Relaxed surfaces of DyNi3As2 (C2/m)

Miller indices refer to the conventional cell with roughly a = 15.5 Å, b = 3.9 Å, c = 9.4 Å, beta = 106.5°. A slab's termination, or an adsorbate's site, needn't be the most stable one. Unless it was free, the lattice is the bulk crystal's, which may come from another functional.

A (11-3) slab (24 As, 12 Dy and 36 Ni atoms), relaxed in r2SCAN:
72
Lattice="7.9287 0 0 2.6149 13.7938 0 0 0 23.8627" pbc="T T F"
As 2.212 9.694 7.554
As 1.68 4.268 7.77
As 5.558 5.406 7.759
Ni 2.139 2.025 8.17
Dy 7.034 2.932 8.324
Dy 3.021 6.808 8.255
Ni 6.092 0.05 8.385
Ni 7.816 5.796 8.419
Ni 8.392 11.039 8.432
As 0.552 0.335 8.48
Ni 8.425 8.439 8.492
Ni 2.835 11.765 8.464
Ni 5.975 7.538 8.586
Ni 4.24 9.686 8.589
Dy 5.665 12.578 8.589
As 4.368 1.543 8.656
As 6.524 9.84 8.739
Ni 3.858 3.929 8.787
Ni 1.404 4.572 10.137
As 9.129 12.429 10.102
As 8.731 6.936 10.242
As 4.542 8.108 10.377
Ni 4.743 0.149 10.603
Ni 7.232 0.882 10.596
Ni 5.18 2.76 10.623
Dy 2.07 9.65 10.601
Dy 6.083 5.649 10.691
Ni 6.987 8.632 10.723
Dy 2.146 1.658 10.812
Ni 7.369 11.188 10.847
Ni 3.412 12.57 10.822
Ni 4.996 10.431 10.881
As 7.639 3.196 11.116
As 3.478 4.374 11.165
Ni 2.9 6.693 11.317
As 5.625 12.723 11.442
As 5.624 1.396 12.421
Ni 8.349 7.425 12.546
As 7.771 9.744 12.697
As 3.611 10.922 12.747
Ni 7.837 1.549 13.041
Ni 3.88 2.93 13.016
Ni 6.253 3.687 12.981
Ni 4.262 5.486 13.14
Dy 9.103 12.461 13.05
Dy 5.166 8.469 13.172
Ni 6.069 11.358 13.24
Ni 3.891 0.175 13.26
Dy 1.25 4.469 13.262
Ni 4.017 13.236 13.266
As 6.707 6.011 13.486
As 2.518 7.183 13.621
Ni 1.917 9.547 13.726
As 2.12 1.689 13.761
As 4.725 4.278 15.124
Ni 7.391 10.19 15.076
As 6.881 12.575 15.206
Dy 5.584 1.541 15.273
Ni 7.009 4.432 15.273
Ni 5.274 6.58 15.276
Ni 0.485 2.353 15.398
Ni 2.857 3.08 15.431
Ni 2.824 5.679 15.371
Ni 3.433 8.323 15.444
As 2.768 13.784 15.383
Ni 2.542 0.275 15.477
Dy 4.215 11.186 15.539
Dy 8.228 7.31 15.607
Ni 9.11 12.093 15.693
As 5.691 8.712 16.103
As 9.569 9.85 16.093
As 1.109 4.424 16.308

A (11-3) slab with Cl added as an adsorbate (24 As, 1 Cl, 12 Dy and 36 Ni atoms), relaxed in r2SCAN with the first 40 atoms held:
73
Lattice="7.9287 0 0 2.6149 13.7938 0 0 0 23.8627" pbc="T T F"
As 2.212 9.694 6.304
As 1.68 4.268 6.52
As 5.558 5.406 6.509
Ni 2.139 2.025 6.92
Dy 3.021 6.808 7.005
Ni 6.092 0.05 7.135
Dy 7.034 2.932 7.074
As 0.552 0.335 7.23
Ni 7.816 5.796 7.169
Ni 8.425 8.439 7.242
Ni 8.392 11.039 7.182
Ni 2.835 11.765 7.214
Ni 5.975 7.538 7.336
Ni 4.24 9.686 7.339
Dy 5.665 12.578 7.339
As 4.368 1.543 7.406
Ni 3.858 3.929 7.537
As 6.524 9.84 7.489
Ni 1.404 4.572 8.887
As 9.129 12.429 8.852
As 8.731 6.936 8.992
As 4.542 8.108 9.127
Ni 7.232 0.882 9.346
Ni 4.743 0.149 9.353
Ni 5.18 2.76 9.373
Dy 6.083 5.649 9.441
Dy 2.07 9.65 9.351
Ni 6.987 8.632 9.473
Dy 2.146 1.658 9.562
Ni 4.996 10.431 9.631
Ni 7.369 11.188 9.597
Ni 3.412 12.57 9.572
As 7.639 3.196 9.866
As 3.478 4.374 9.915
Ni 2.9 6.693 10.067
As 5.625 12.723 10.192
As 5.624 1.396 11.171
Ni 8.349 7.425 11.296
As 7.771 9.744 11.447
As 3.611 10.922 11.497
Ni 6.247 3.687 11.707
Ni 7.854 1.541 11.756
Ni 3.873 2.929 11.804
Dy 9.115 12.471 11.792
Ni 4.262 5.51 11.861
Dy 5.159 8.459 11.925
Ni 3.89 0.176 12.026
Dy 1.259 4.443 12.031
Ni 6.054 11.318 11.954
Ni 4.044 13.227 12.089
As 6.709 6.005 12.227
As 2.505 7.172 12.374
As 2.112 1.686 12.535
Ni 1.916 9.543 12.472
As 4.689 4.279 13.798
Ni 7.376 10.141 13.811
As 6.849 12.49 13.871
Ni 6.974 4.426 14.014
Ni 5.258 6.568 14.014
Dy 5.562 1.528 14.096
Ni 8.362 2.339 14.123
Ni 2.805 5.657 14.114
As 2.739 13.765 14.143
Ni 3.421 8.311 14.189
Ni 2.54 0.266 14.333
Ni 2.865 3.028 14.31
Dy 4.187 11.163 14.3
Dy 8.205 7.284 14.37
Ni 9.077 12.065 14.43
As 9.553 9.824 14.842
As 5.673 8.692 14.865
As 1.072 4.415 15.039
Cl 3.654 1.515 15.974

A (11-3) slab with Cl added as an adsorbate (24 As, 1 Cl, 12 Dy and 36 Ni atoms), relaxed in r2SCAN with the first 40 atoms held:
73
Lattice="7.9287 0 0 2.6149 13.7938 0 0 0 23.8627" pbc="T T F"
As 2.212 9.694 6.304
As 1.68 4.268 6.52
As 5.558 5.406 6.509
Ni 2.139 2.025 6.92
Dy 3.021 6.808 7.005
Ni 6.092 0.05 7.135
Dy 7.034 2.932 7.074
As 0.552 0.335 7.23
Ni 7.816 5.796 7.169
Ni 8.425 8.439 7.242
Ni 8.392 11.039 7.182
Ni 2.835 11.765 7.214
Ni 5.975 7.538 7.336
Ni 4.24 9.686 7.339
Dy 5.665 12.578 7.339
As 4.368 1.543 7.406
Ni 3.858 3.929 7.537
As 6.524 9.84 7.489
Ni 1.404 4.572 8.887
As 9.129 12.429 8.852
As 8.731 6.936 8.992
As 4.542 8.108 9.127
Ni 7.232 0.882 9.346
Ni 4.743 0.149 9.353
Ni 5.18 2.76 9.373
Dy 6.083 5.649 9.441
Dy 2.07 9.65 9.351
Ni 6.987 8.632 9.473
Dy 2.146 1.658 9.562
Ni 4.996 10.431 9.631
Ni 7.369 11.188 9.597
Ni 3.412 12.57 9.572
As 7.639 3.196 9.866
As 3.478 4.374 9.915
Ni 2.9 6.693 10.067
As 5.625 12.723 10.192
As 5.624 1.396 11.171
Ni 8.349 7.425 11.296
As 7.771 9.744 11.447
As 3.611 10.922 11.497
Ni 6.261 3.682 11.736
Dy 9.114 12.46 11.732
Ni 7.835 1.501 11.806
Ni 3.882 2.928 11.781
Ni 4.258 5.485 11.891
Dy 5.156 8.472 11.927
Ni 3.88 0.19 12.028
Dy 1.25 4.46 12.015
Ni 6.04 11.325 11.976
Ni 4.056 13.199 12.053
As 6.704 6.015 12.23
As 2.51 7.191 12.37
Ni 1.917 9.559 12.473
As 2.143 1.673 12.59
Ni 7.388 10.19 13.825
As 6.95 12.566 13.809
As 0.059 0.052 13.94
As 4.717 4.312 13.894
Dy 5.553 1.582 14.025
Ni 6.992 4.466 14.032
Ni 5.275 6.594 14.027
Ni 0.463 2.407 14.123
Ni 2.813 5.718 14.133
Ni 2.841 3.148 14.184
Ni 3.43 8.334 14.197
Ni 2.48 0.182 14.356
Dy 8.218 7.322 14.359
Ni 9.131 12.082 14.388
Dy 4.231 11.239 14.456
As 9.577 9.854 14.842
As 5.687 8.717 14.857
As 1.09 4.458 15.066
Cl 4.838 12.916 16.394

A (11-3) slab with Cl added as an adsorbate (24 As, 1 Cl, 12 Dy and 36 Ni atoms), relaxed in r2SCAN with the first 40 atoms held:
73
Lattice="7.9287 0 0 2.6149 13.7938 0 0 0 23.8627" pbc="T T F"
As 2.212 9.694 6.304
As 1.68 4.268 6.52
As 5.558 5.406 6.509
Ni 2.139 2.025 6.92
Dy 3.021 6.808 7.005
Ni 6.092 0.05 7.135
Dy 7.034 2.932 7.074
As 0.552 0.335 7.23
Ni 7.816 5.796 7.169
Ni 8.425 8.439 7.242
Ni 8.392 11.039 7.182
Ni 2.835 11.765 7.214
Ni 5.975 7.538 7.336
Ni 4.24 9.686 7.339
Dy 5.665 12.578 7.339
As 4.368 1.543 7.406
Ni 3.858 3.929 7.537
As 6.524 9.84 7.489
Ni 1.404 4.572 8.887
As 9.129 12.429 8.852
As 8.731 6.936 8.992
As 4.542 8.108 9.127
Ni 7.232 0.882 9.346
Ni 4.743 0.149 9.353
Ni 5.18 2.76 9.373
Dy 6.083 5.649 9.441
Dy 2.07 9.65 9.351
Ni 6.987 8.632 9.473
Dy 2.146 1.658 9.562
Ni 4.996 10.431 9.631
Ni 7.369 11.188 9.597
Ni 3.412 12.57 9.572
As 7.639 3.196 9.866
As 3.478 4.374 9.915
Ni 2.9 6.693 10.067
As 5.625 12.723 10.192
As 5.624 1.396 11.171
Ni 8.349 7.425 11.296
As 7.771 9.744 11.447
As 3.611 10.922 11.497
Ni 6.258 3.681 11.727
Ni 7.834 1.519 11.802
Ni 3.882 2.935 11.766
Dy 9.104 12.456 11.794
Ni 4.264 5.487 11.886
Dy 5.154 8.481 11.929
Ni 3.884 0.182 11.991
Dy 1.247 4.469 12.012
Ni 6.039 11.345 11.989
Ni 4.026 13.209 12.037
As 6.707 6.01 12.232
As 2.518 7.174 12.371
Ni 1.928 9.522 12.435
As 2.121 1.693 12.495
Ni 7.403 10.171 13.81
As 4.724 4.273 13.871
As 6.873 12.581 13.901
Dy 5.571 1.54 14.039
Ni 7.008 4.432 14.019
Ni 5.276 6.569 14.018
As 0.136 0.008 14.065
Ni 0.486 2.362 14.142
Ni 2.825 5.676 14.12
Ni 2.558 0.348 14.235
Ni 2.855 3.075 14.184
Ni 3.435 8.323 14.189
Dy 8.231 7.308 14.367
Ni 9.094 12.11 14.419
Dy 4.27 11.241 14.658
As 5.704 8.685 14.838
As 9.583 9.864 14.784
As 1.107 4.428 15.055
Cl 4.511 11.888 17.023

A (11-3) slab with OH added as an adsorbate (24 As, 12 Dy, 1 H, 36 Ni and 1 O atoms), relaxed in r2SCAN with the first 40 atoms held:
74
Lattice="7.9287 0 0 2.6149 13.7938 0 0 0 23.8627" pbc="T T F"
As 2.212 9.694 6.304
As 1.68 4.268 6.52
As 5.558 5.406 6.509
Ni 2.139 2.025 6.92
Dy 3.021 6.808 7.005
Ni 6.092 0.05 7.135
Dy 7.034 2.932 7.074
As 0.552 0.335 7.23
Ni 7.816 5.796 7.169
Ni 8.425 8.439 7.242
Ni 8.392 11.039 7.182
Ni 2.835 11.765 7.214
Ni 5.975 7.538 7.336
Ni 4.24 9.686 7.339
Dy 5.665 12.578 7.339
As 4.368 1.543 7.406
Ni 3.858 3.929 7.537
As 6.524 9.84 7.489
Ni 1.404 4.572 8.887
As 9.129 12.429 8.852
As 8.731 6.936 8.992
As 4.542 8.108 9.127
Ni 7.232 0.882 9.346
Ni 4.743 0.149 9.353
Ni 5.18 2.76 9.373
Dy 6.083 5.649 9.441
Dy 2.07 9.65 9.351
Ni 6.987 8.632 9.473
Dy 2.146 1.658 9.562
Ni 4.996 10.431 9.631
Ni 7.369 11.188 9.597
Ni 3.412 12.57 9.572
As 7.639 3.196 9.866
As 3.478 4.374 9.915
Ni 2.9 6.693 10.067
As 5.625 12.723 10.192
As 5.624 1.396 11.171
Ni 8.349 7.425 11.296
As 7.771 9.744 11.447
As 3.611 10.922 11.497
Ni 6.242 3.693 11.698
Ni 7.854 1.554 11.755
Ni 3.877 2.925 11.797
Dy 9.111 12.472 11.798
Ni 4.268 5.513 11.856
Dy 5.161 8.459 11.926
Ni 3.89 0.174 12.023
Dy 1.262 4.441 12.035
Ni 6.055 11.316 11.952
Ni 4.035 13.231 12.085
As 6.715 6.001 12.232
As 2.506 7.173 12.373
As 2.108 1.685 12.524
Ni 1.914 9.543 12.474
As 4.701 4.292 13.795
Ni 7.38 10.136 13.81
As 6.831 12.478 13.876
Ni 6.989 4.402 14.014
Ni 5.265 6.572 14.014
Dy 5.518 1.524 14.112
Ni 2.809 5.66 14.112
Ni 0.451 2.306 14.152
Ni 3.419 8.307 14.191
As 2.738 13.758 14.165
Ni 2.522 0.275 14.335
Ni 2.87 3.052 14.286
Dy 4.179 11.157 14.297
Dy 8.208 7.28 14.367
Ni 9.067 12.066 14.436
As 9.55 9.82 14.846
As 5.674 8.694 14.87
As 1.086 4.404 15.05
O 3.759 1.503 15.467
H 3.485 1.594 16.381

A (11-3) slab with N added as an adsorbate (18 As, 9 Dy, 1 N and 27 Ni atoms), relaxed in RPBE with the first 30 atoms held:
55
Lattice="8.0684 0 0 2.6447 14.0325 0 0 0 21.5676" pbc="T T F"
As 2.248 9.82 6.271
As 1.709 4.331 6.49
As 5.635 5.487 6.524
Ni 2.192 2.062 6.938
Ni 6.207 0.075 7.111
Dy 7.172 2.978 7.114
Dy 3.059 6.887 7.076
Ni 8.536 11.189 7.129
Ni 2.895 11.957 7.146
As 0.598 0.327 7.218
Ni 7.937 5.864 7.183
Ni 8.565 8.563 7.254
Ni 6.077 7.647 7.377
Ni 4.304 9.854 7.366
Dy 5.79 12.807 7.4
As 4.46 1.572 7.461
As 6.628 9.991 7.497
Ni 3.92 3.99 7.607
As 9.283 12.621 8.799
Ni 1.455 4.664 8.912
As 8.84 7.046 9.061
As 4.601 8.237 9.177
Ni 7.384 0.89 9.329
Dy 2.098 9.82 9.399
Ni 4.912 0.136 9.486
Ni 5.277 2.7 9.5
Dy 6.193 5.745 9.534
Ni 3.481 12.762 9.534
Ni 7.109 8.791 9.568
Ni 5.002 10.601 9.739
Ni 7.473 11.352 9.577
Dy 2.212 1.673 9.725
As 7.751 3.239 9.886
As 3.572 4.457 9.991
Ni 2.863 6.845 10.149
As 5.745 12.908 10.245
Ni 8.435 7.546 11.479
As 5.862 1.504 11.598
As 7.915 9.94 11.608
Ni 8.281 1.702 11.739
Ni 6.239 3.852 11.682
Dy 9.271 12.712 11.679
Ni 3.742 2.832 11.788
Ni 3.948 0.245 11.924
Dy 1.236 4.669 11.922
Ni 4.437 5.675 11.866
As 3.717 11.119 11.856
Ni 4.095 13.469 11.899
Dy 5.221 8.518 11.954
Ni 6.175 11.431 11.96
Ni 2.102 9.439 12.128
N 1.9 2.559 12.346
As 6.719 6.007 12.552
As 2.607 7.195 12.574
As 2.245 1.013 13.382
